Relaxed structures from a DFT study of PF3 adsorbed on Ni-terminated δ-Ni2Si(100) (axes b < a < c)

They can include metastable forms and reference structures, such as a clean host or a free molecule. Learned potentials proposed many of the starting structures, and made any amorphous part.

A slab (F3Ni48PSi24), relaxed in rev-vdW-DF2 with the first 32 atoms held:
76
Lattice="10.2355 0 0 -0.551 10.2207 0 0 0 22.5" pbc="T T F"
Ni 0.311 1.679 6
Ni 7.85 4.234 6
Ni 5.154 6.789 6
Ni 2.457 9.344 6
Ni 4.737 0.949 6.646
Ni 2.041 3.504 6.646
Ni 9.58 6.059 6.646
Ni 6.883 8.614 6.646
Si 9.008 0.055 6.872
Si 6.311 2.61 6.872
Si 3.615 5.165 6.872
Si 0.918 7.72 6.872
Si 2.542 1.332 7.232
Si -0.155 3.887 7.232
Si 7.384 6.443 7.232
Si 4.687 8.998 7.232
Ni 8.507 2.226 7.459
Ni 5.81 4.782 7.459
Ni 3.114 7.337 7.459
Ni 0.417 9.892 7.459
Ni 6.777 0.401 8.104
Ni 4.081 2.956 8.104
Ni 1.384 5.511 8.104
Ni 8.923 8.067 8.104
Ni 0.762 2.154 8.508
Ni 8.3 4.709 8.508
Ni 5.604 7.264 8.508
Ni 2.907 9.819 8.508
Ni 9.268 0.329 9.154
Ni 6.571 2.884 9.154
Ni 3.874 5.439 9.154
Ni 1.178 7.994 9.154
Si 5 1.22 9.326
Si 2.297 3.781 9.326
Si 9.837 6.334 9.342
Si 7.144 8.886 9.342
Si 8.733 2.464 9.787
Si 6.029 5.013 9.796
Si 3.338 7.575 9.787
Si 0.641 10.128 9.791
Ni 2.774 1.577 9.911
Ni 0.077 4.135 9.922
Ni 7.616 6.687 9.924
Ni 4.922 9.242 9.922
Ni 7.203 0.831 10.535
Ni 1.791 5.96 10.536
Ni 9.342 8.509 10.542
Ni 4.483 3.381 10.58
Ni 7.887 4.27 11.043
Ni 5.188 6.828 11.043
Ni 0.346 1.719 11.05
Ni 2.495 9.381 11.05
Ni 4.713 0.927 11.548
Ni 2.021 3.479 11.548
Ni 9.553 6.034 11.572
Ni 6.86 8.587 11.572
Si 2.529 1.319 12.231
Ni 8.475 2.192 12.22
Si 6.241 2.536 12.23
Si -0.174 3.864 12.247
Ni 5.787 4.758 12.22
Si 3.545 5.09 12.232
Ni 3.081 7.303 12.22
Si 4.665 8.978 12.247
Ni 0.392 9.865 12.224
Si 7.366 6.424 12.256
Si 0.844 7.648 12.279
Si 8.388 10.197 12.278
Ni 6.735 0.358 12.887
Ni 1.344 5.467 12.887
Ni 8.882 8.023 12.903
Ni 4.047 2.92 12.976
P 4.016 2.885 15.044
F 4.367 1.542 15.801
F 2.672 3.22 15.805
F 4.969 3.845 15.86

A slab (F3Ni48PSi24), relaxed in rev-vdW-DF2 with the first 32 atoms held:
76
Lattice="10.2355 0 0 -0.551 10.2207 0 0 0 22.5" pbc="T T F"
Ni 0.311 1.679 6
Ni 7.85 4.234 6
Ni 5.154 6.789 6
Ni 2.457 9.344 6
Ni 4.737 0.949 6.646
Ni 2.041 3.504 6.646
Ni 9.58 6.059 6.646
Ni 6.883 8.614 6.646
Si 9.008 0.055 6.872
Si 6.311 2.61 6.872
Si 3.615 5.165 6.872
Si 0.918 7.72 6.872
Si 2.542 1.332 7.232
Si -0.155 3.887 7.232
Si 7.384 6.443 7.232
Si 4.687 8.998 7.232
Ni 8.507 2.226 7.459
Ni 5.81 4.782 7.459
Ni 3.114 7.337 7.459
Ni 0.417 9.892 7.459
Ni 6.777 0.401 8.104
Ni 4.081 2.956 8.104
Ni 1.384 5.511 8.104
Ni 8.923 8.067 8.104
Ni 0.762 2.154 8.508
Ni 8.3 4.709 8.508
Ni 5.604 7.264 8.508
Ni 2.907 9.819 8.508
Ni 9.268 0.329 9.154
Ni 6.571 2.884 9.154
Ni 3.874 5.439 9.154
Ni 1.178 7.994 9.154
Si 4.998 1.22 9.343
Si 2.304 3.775 9.326
Si 9.836 6.337 9.326
Si 7.14 8.889 9.343
Si 8.731 2.463 9.791
Si 6.036 5.019 9.787
Si 3.333 7.568 9.796
Si 0.642 10.13 9.787
Ni 2.776 1.577 9.922
Ni 0.078 4.133 9.91
Ni 7.615 6.69 9.922
Ni 4.919 9.242 9.924
Ni 7.196 0.843 10.542
Ni 4.507 3.386 10.536
Ni 9.329 8.515 10.536
Ni 1.787 5.936 10.581
Ni 5.19 6.825 11.043
Ni 2.491 9.383 11.043
Ni 0.35 1.716 11.05
Ni 7.886 4.274 11.05
Ni 2.018 3.483 11.547
Ni 9.56 6.035 11.547
Ni 4.714 0.921 11.573
Ni 6.857 8.59 11.573
Si 2.52 1.312 12.247
Ni 8.482 2.2 12.224
Si -0.168 3.874 12.229
Ni 5.779 4.747 12.22
Si 3.544 5.092 12.233
Si 7.365 6.42 12.247
Ni 3.091 7.313 12.22
Si 0.849 7.646 12.233
Ni 0.384 9.859 12.22
Si 6.243 2.531 12.279
Si 4.669 8.979 12.256
Si 8.382 10.203 12.279
Ni 6.736 0.357 12.904
Ni 4.038 2.914 12.888
Ni 8.883 8.022 12.888
Ni 1.35 5.475 12.976
P 1.303 5.422 15.043
F 1.675 4.079 15.789
F -0.058 5.719 15.792
F 2.225 6.394 15.88

A slab (F3Ni48PSi24), relaxed in rev-vdW-DF2 with the first 32 atoms held:
76
Lattice="10.2355 0 0 -0.551 10.2207 0 0 0 22.5" pbc="T T F"
Ni 0.311 1.679 6
Ni 7.85 4.234 6
Ni 5.154 6.789 6
Ni 2.457 9.344 6
Ni 4.737 0.949 6.646
Ni 2.041 3.504 6.646
Ni 9.58 6.059 6.646
Ni 6.883 8.614 6.646
Si 9.008 0.055 6.872
Si 6.311 2.61 6.872
Si 3.615 5.165 6.872
Si 0.918 7.72 6.872
Si 2.542 1.332 7.232
Si -0.155 3.887 7.232
Si 7.384 6.443 7.232
Si 4.687 8.998 7.232
Ni 8.507 2.226 7.459
Ni 5.81 4.782 7.459
Ni 3.114 7.337 7.459
Ni 0.417 9.892 7.459
Ni 6.777 0.401 8.104
Ni 4.081 2.956 8.104
Ni 1.384 5.511 8.104
Ni 8.923 8.067 8.104
Ni 0.762 2.154 8.508
Ni 8.3 4.709 8.508
Ni 5.604 7.264 8.508
Ni 2.907 9.819 8.508
Ni 9.268 0.329 9.154
Ni 6.571 2.884 9.154
Ni 3.874 5.439 9.154
Ni 1.178 7.994 9.154
Si 4.994 1.226 9.326
Si 2.298 3.779 9.342
Si 9.841 6.331 9.343
Si 7.146 8.886 9.326
Si 8.726 2.457 9.796
Si 6.035 5.02 9.787
Si 3.338 7.573 9.791
Si 0.643 10.129 9.787
Ni 2.773 1.58 9.922
Ni 0.077 4.132 9.924
Ni 7.619 6.687 9.922
Ni 4.92 9.243 9.91
Ni 4.487 3.405 10.536
Ni 1.803 5.954 10.542
Ni 9.349 8.497 10.536
Ni 7.18 0.826 10.581
Ni 0.348 1.715 11.043
Ni 7.884 4.272 11.043
Ni 5.192 6.827 11.051
Ni 2.492 9.384 11.05
Ni 4.717 0.925 11.547
Ni 6.86 8.593 11.548
Ni 2.014 3.479 11.572
Ni 9.556 6.032 11.573
Si 2.523 1.309 12.247
Ni 8.484 2.202 12.22
Si 6.242 2.535 12.233
Ni 5.778 4.748 12.22
Si 7.362 6.423 12.247
Ni 3.088 7.31 12.224
Si 4.674 8.984 12.229
Ni 0.385 9.857 12.22
Si 8.386 10.202 12.234
Si -0.173 3.868 12.256
Si 3.54 5.093 12.279
Si 0.85 7.642 12.279
Ni 4.04 2.912 12.888
Ni 1.342 5.468 12.904
Ni 8.88 8.024 12.888
Ni 6.743 0.365 12.976
P 6.685 0.316 15.043
F 5.327 0.644 15.784
F 6.472 9.187 15.794
F 7.624 1.27 15.883

A slab (F3Ni48PSi24), relaxed in rev-vdW-DF2 with the first 32 atoms held:
76
Lattice="10.2355 0 0 -0.551 10.2207 0 0 0 22.5" pbc="T T F"
Ni 0.311 1.679 6
Ni 7.85 4.234 6
Ni 5.154 6.789 6
Ni 2.457 9.344 6
Ni 4.737 0.949 6.646
Ni 2.041 3.504 6.646
Ni 9.58 6.059 6.646
Ni 6.883 8.614 6.646
Si 9.008 0.055 6.872
Si 6.311 2.61 6.872
Si 3.615 5.165 6.872
Si 0.918 7.72 6.872
Si 2.542 1.332 7.232
Si -0.155 3.887 7.232
Si 7.384 6.443 7.232
Si 4.687 8.998 7.232
Ni 8.507 2.226 7.459
Ni 5.81 4.782 7.459
Ni 3.114 7.337 7.459
Ni 0.417 9.892 7.459
Ni 6.777 0.401 8.104
Ni 4.081 2.956 8.104
Ni 1.384 5.511 8.104
Ni 8.923 8.067 8.104
Ni 0.762 2.154 8.508
Ni 8.3 4.709 8.508
Ni 5.604 7.264 8.508
Ni 2.907 9.819 8.508
Ni 9.268 0.329 9.154
Ni 6.571 2.884 9.154
Ni 3.874 5.439 9.154
Ni 1.178 7.994 9.154
Si 4.994 1.226 9.326
Si 2.298 3.779 9.343
Si 9.841 6.331 9.342
Si 7.146 8.886 9.325
Si 8.726 2.458 9.796
Si 6.035 5.02 9.787
Si 3.338 7.573 9.791
Si 0.643 10.129 9.787
Ni 2.773 1.58 9.922
Ni 0.077 4.132 9.924
Ni 7.619 6.687 9.922
Ni 4.92 9.243 9.91
Ni 4.488 3.405 10.535
Ni 1.803 5.954 10.542
Ni 9.349 8.497 10.536
Ni 7.18 0.826 10.58
Ni 0.348 1.715 11.043
Ni 7.885 4.273 11.043
Ni 5.192 6.827 11.05
Ni 2.492 9.385 11.05
Ni 4.718 0.925 11.548
Ni 6.86 8.593 11.547
Ni 2.015 3.479 11.573
Ni 9.557 6.032 11.572
Si 2.524 1.31 12.247
Ni 8.484 2.203 12.22
Si 6.242 2.536 12.232
Ni 5.778 4.749 12.22
Si 7.363 6.423 12.247
Ni 3.089 7.311 12.224
Si 4.675 8.985 12.23
Ni 0.386 9.858 12.22
Si 8.386 10.202 12.232
Si -0.173 3.869 12.256
Si 3.54 5.093 12.279
Si 0.85 7.642 12.279
Ni 4.041 2.912 12.888
Ni 1.343 5.468 12.904
Ni 8.881 8.024 12.887
Ni 6.744 0.366 12.975
P 6.71 0.312 15.043
F 5.349 0.577 15.803
F 6.567 9.197 15.785
F 7.615 1.305 15.873
